Relaxed surfaces of LaInZn3 (I4mm)

Miller indices refer to the conventional cell with roughly a = 4.4 Å, c = 11.1 Å. A slab's termination, or an adsorbate's site, needn't be the most stable one. Unless it was free, the lattice is the bulk crystal's, which may come from another functional.

A (103) slab (6 In, 6 La and 18 Zn atoms), relaxed in r2SCAN+rVV10 with the first 10 atoms held:
30
Lattice="4.4162 0 0 -2.2081 8.5171 0 0 0 30.9072" pbc="T T F"
Zn 0 3.172 13.372
Zn 0 0.698 13.823
La 0 6.686 14.206
In 2.208 4.134 14.562
Zn 2.208 1.455 14.76
Zn 2.208 8.255 16.148
Zn 2.208 5.78 16.599
La 0 3.251 16.982
In 2.208 0.699 17.337
Zn 0 6.537 17.535
Zn 2.212 1.455 8.314
In 0.004 2.857 8.539
La 2.212 5.244 8.825
Zn 0.004 7.544 8.811
Zn 0.004 0.189 9.05
Zn 0.002 6.34 10.936
Zn 0.003 3.912 11.002
La 2.209 1.666 11.504
In 2.21 7.66 11.647
Zn 2.212 4.915 11.987
Zn 2.206 4.734 18.897
Zn 2.208 2.239 19.505
La 2.207 8.25 19.638
In -0.002 5.751 20.074
Zn 0 3.075 20.26
Zn 2.206 1.027 21.835
La 2.206 4.602 22.282
Zn 0 7.036 22.357
Zn 2.208 7.978 22.787
In -0.002 2.198 22.876

A (112) slab (6 In, 6 La and 18 Zn atoms), relaxed in r2SCAN+rVV10 with the first 10 atoms held:
30
Lattice="6.1977 0 0 0 6.2454 0 0 0 30.4465" pbc="T T F"
In 0.27 0 13.215
Zn 4.36 1.561 13.793
Zn 4.36 4.684 13.793
La 1.417 3.123 13.884
Zn 2.532 0 14.534
In 4.894 3.123 15.912
Zn 2.786 1.561 16.49
Zn 2.786 4.684 16.49
La 6.041 0 16.581
Zn 0.959 3.123 17.232
In 3.296 0 7.844
Zn 1.407 1.799 8.434
Zn 1.407 4.447 8.434
La 4.589 3.123 8.456
Zn 5.812 0 8.83
In 2.014 3.123 10.705
Zn 6.103 1.448 10.913
Zn 6.103 4.797 10.913
La 3.14 0 11.252
Zn 4.396 3.123 11.803
In 3.108 0 18.643
La 4.286 3.123 19.199
Zn 1.123 1.742 19.373
Zn 1.123 4.503 19.373
Zn 5.523 0 19.67
Zn 5.85 1.26 21.809
In 1.587 3.123 21.757
Zn 5.85 4.985 21.809
La 2.792 0 21.915
Zn 4.252 3.123 22.241

A (103) slab (12 In, 12 La and 36 Zn atoms), relaxed in r2SCAN+rVV10 with the first 28 atoms held:
60
Lattice="8.7987 0 0 2.2165 8.5497 0 0 0 32.2951" pbc="T T F"
Zn 4.179 3.479 13.372
Zn 5.287 7.754 13.372
Zn 1.784 4.1 13.823
Zn 2.892 8.375 13.823
La 7.58 2.597 14.206
La 8.689 6.872 14.206
In 4.556 1.1 14.562
In 5.664 5.375 14.562
Zn 1.963 1.772 14.76
Zn 3.071 6.047 14.76
Zn 8.545 0.066 16.148
Zn 9.653 4.341 16.148
Zn 6.149 0.687 16.599
Zn 7.258 4.962 16.599
La 4.256 3.459 16.982
La 5.364 7.734 16.982
In 1.231 1.962 17.337
In 2.339 6.237 17.337
Zn 7.436 2.634 17.535
Zn 8.545 6.909 17.535
Zn 5.22 0.928 18.923
Zn 6.328 5.203 18.923
Zn 2.825 1.549 19.374
Zn 3.933 5.824 19.374
La 8.621 0.046 19.758
La 9.729 4.321 19.758
In 6.705 2.824 20.113
In 7.813 7.099 20.113
Zn 2.093 1.704 8.36
Zn 8.371 2.289 8.642
In 3.785 3.902 8.567
In 4.689 7.554 8.603
Zn 10.004 6.44 8.694
La 5.474 0.833 8.808
La 6.888 5.088 8.817
Zn 0.092 0.004 9.22
Zn 1.207 4.042 9.184
Zn 8.509 6.968 10.747
Zn 7.294 2.655 10.835
Zn 4.917 3.298 10.97
Zn 6.088 7.52 10.967
La 3.251 6 11.471
La 2.153 1.714 11.55
In 7.918 0.252 11.744
In 9.023 4.507 11.707
Zn 5.271 0.925 11.968
Zn 6.388 5.162 11.993
Zn 5.203 7.779 20.321
Zn 4.079 3.502 20.379
Zn 2.028 1.853 21.76
Zn 2.866 6.039 21.824
Zn 8.452 2.37 21.952
La 5.103 0.914 22.342
La 6.239 5.266 22.344
Zn 9.221 6.7 22.3
Zn 9.584 4.371 22.921
Zn 8.299 0.088 22.967
In 4.384 7.982 22.961
In 3.463 3.702 23.121
Zn 7.19 2.664 23.982

A (102) slab (7 In, 7 La and 21 Zn atoms), relaxed in r2SCAN+rVV10 with the first 12 atoms held:
35
Lattice="4.4162 0 0 0 13.8799 0 0 0 27.5634" pbc="T T F"
In 0 0.241 12.2
Zn 2.208 10.607 12.163
Zn 0 4.596 12.93
Zn 0 11.536 12.93
La 0 8.205 13.045
Zn 0 2.262 13.867
In 2.208 5.776 13.903
Zn 2.208 3.191 14.633
Zn 2.208 10.131 14.633
La 2.208 13.74 14.749
Zn 2.208 7.796 15.57
In 0 11.311 15.607
La 2.208 5.777 8.23
Zn 2.208 1.974 8.352
In 0 3.401 8.394
Zn 2.208 13.474 9.068
Zn 0 0.781 9.313
Zn 0 7.464 9.712
La 0 11.221 9.796
In 2.208 8.745 10.247
Zn 0 5.074 10.483
Zn 2.208 6.142 11.278
La 2.208 2.761 11.403
Zn 2.208 12.911 11.459
La 0 5.241 16.33
Zn 0 1.695 16.351
Zn 0 8.668 16.473
In 2.208 2.874 17.371
Zn 0 13.255 17.394
Zn 2.208 0.274 17.915
La 2.208 10.905 18.04
Zn 2.208 7.593 18.122
Zn 2.208 5.146 18.643
Zn 0 6.253 19.196
In 0 8.893 19.314

A (213) slab (12 In, 12 La and 36 Zn atoms), relaxed in r2SCAN+rVV10 with the first 22 atoms held:
60
Lattice="9.8749 0 0 -1.975 12.2371 0 0 0 26.0083" pbc="T T F"
Zn 0.987 2.278 11.276
Zn 0 8.397 11.276
La 3.95 3.886 11.515
La 2.962 10.005 11.515
In 6.912 5.526 11.736
In 5.925 11.645 11.736
Zn 5.925 1.224 11.859
Zn 4.937 7.343 11.859
Zn 8.887 1.703 12.723
Zn 7.9 7.821 12.723
Zn 6.912 3.235 13.004
Zn 5.925 9.353 13.004
La 0 4.843 13.243
La -0.987 10.961 13.243
In 3.95 0.364 13.464
In 2.962 6.483 13.464
Zn 1.975 2.181 13.587
Zn 0.987 8.299 13.587
Zn 4.937 2.659 14.451
Zn 3.95 8.777 14.451
Zn 2.962 4.191 14.732
Zn 1.975 10.309 14.732
In 4.995 3.416 7.931
In 4.003 9.544 7.977
La 2.074 1.724 8.287
Zn 7.852 6.093 8.345
La 1.03 7.883 8.294
Zn 2.18 11.338 8.644
Zn 3.153 5.232 8.654
Zn 5.636 5.634 9.304
Zn 4.847 11.748 9.279
Zn 4.975 1.3 9.563
In 0.855 4.443 9.621
Zn 3.896 7.451 9.602
La 6.856 8.952 9.829
In -0.137 10.659 9.755
La 7.834 2.844 9.906
Zn 9.767 0.24 10.015
Zn -0.803 6.315 10.417
Zn 2.958 0.646 11.005
Zn 1.904 6.691 11.007
La 4.957 11.976 14.782
La 5.93 6.025 14.852
In -1.01 7.557 15.348
Zn 6.774 9.25 15.312
In -0.075 1.57 15.352
Zn 7.544 3.029 15.359
Zn 8.889 4.982 16.284
Zn 0.094 9.86 16.345
Zn 7.825 11.278 16.317
Zn 1.222 3.723 16.436
La 2.802 0.73 16.583
La 1.908 6.969 16.584
Zn 3.876 3.729 17.018
Zn 2.779 10.26 17.049
In 4.858 8.531 17.104
In 5.877 1.639 17.188
Zn 6.557 4.229 17.353
Zn 5.368 11.223 17.602
Zn 4.772 5.953 17.717

A (305) slab (9 In, 9 La and 27 Zn atoms), relaxed in r2SCAN+rVV10 with the first 20 atoms held:
45
Lattice="4.4162 0 0 -2.2081 19.4894 0 0 0 26.412" pbc="T T F"
Zn 0 0.748 11.053
In 2.208 8.922 11.314
La 2.208 16.93 11.459
Zn 0 5.418 11.584
Zn 2.208 13.324 11.66
Zn 2.208 6.411 12.267
In 0 14.585 12.527
La 2.208 3.103 12.672
Zn 2.208 11.081 12.797
Zn 0 18.987 12.873
Zn 0 12.073 13.48
In 0 0.758 13.74
La 0 8.766 13.885
Zn 0 16.743 14.01
Zn 0 5.16 14.086
Zn 2.208 17.736 14.693
In 2.208 6.42 14.953
La 2.208 14.428 15.098
Zn 0 2.916 15.223
Zn 2.208 10.822 15.299
La -0.002 0.114 8.079
Zn 0 8.894 8.541
Zn 2.208 10.406 8.518
Zn 2.205 15.719 8.519
In -0.003 17.201 8.474
Zn 2.208 13.281 9.14
La 2.208 5.834 9.247
Zn 2.204 1.984 9.414
Zn 0 14.643 9.592
In -0.003 3.351 9.829
La 0 11.422 10.415
Zn 0 19.136 10.358
Zn 0 7.621 10.597
Zn 2.209 3.927 15.788
La 2.209 0.673 16.147
In -0.001 12.063 16.281
Zn 2.216 8.504 16.529
Zn 0.002 16.892 16.607
Zn 0.009 9.426 17.022
La 0.001 5.882 17.379
Zn 0.001 14.484 17.374
In 2.21 18.353 17.616
Zn 2.21 15.7 17.839
Zn 0.002 2.153 17.867
In 2.21 3.521 18.482

A (109) slab (9 In, 9 La and 27 Zn atoms), relaxed in r2SCAN+rVV10 with the first 18 atoms held:
45
Lattice="4.4162 0 0 -2.2081 20.5812 0 0 0 25.9929" pbc="T T F"
In 2.208 0.289 11.035
Zn 2.208 9.499 11.266
Zn 0 14.076 11.281
La 0 2.767 11.743
Zn 2.208 11.944 11.855
In 0 16.606 12.183
Zn 2.208 5.235 12.415
Zn 0 9.812 12.429
La 2.208 19.084 12.891
Zn 2.208 7.68 13.004
In 0 12.342 13.332
Zn 2.208 0.971 13.564
Zn 0 5.548 13.578
La 2.208 14.82 14.04
Zn 2.208 3.416 14.152
In 0 8.078 14.481
Zn 0 1.284 14.727
Zn 0 17.288 14.712
La 0 15.427 8.568
In 2.208 8.549 8.654
Zn -0.002 3.957 8.82
Zn -0.003 1.419 8.852
Zn 2.208 17.485 9.117
Zn 2.206 2.601 9.283
In 2.206 5.3 9.365
La 0 11.194 9.604
Zn 2.208 13.461 9.838
Zn 2.209 19.788 9.786
Zn 0 18.351 10.017
La 0 7.104 10.831
Zn 2.208 15.738 10.877
La 2.208 10.507 14.836
Zn -0.002 19.675 15.249
In 0 3.838 15.783
Zn 2.208 17.277 15.995
La 2.208 6.229 16.106
Zn 0.002 12.979 16.131
Zn 0.001 15.518 16.324
In 2.207 19.882 16.832
La 2.207 1.743 16.95
Zn -0.001 8.269 17.178
Zn -0.001 10.748 17.367
Zn 2.207 11.987 17.516
In 2.21 14.57 17.619
Zn 2.207 9.276 17.721
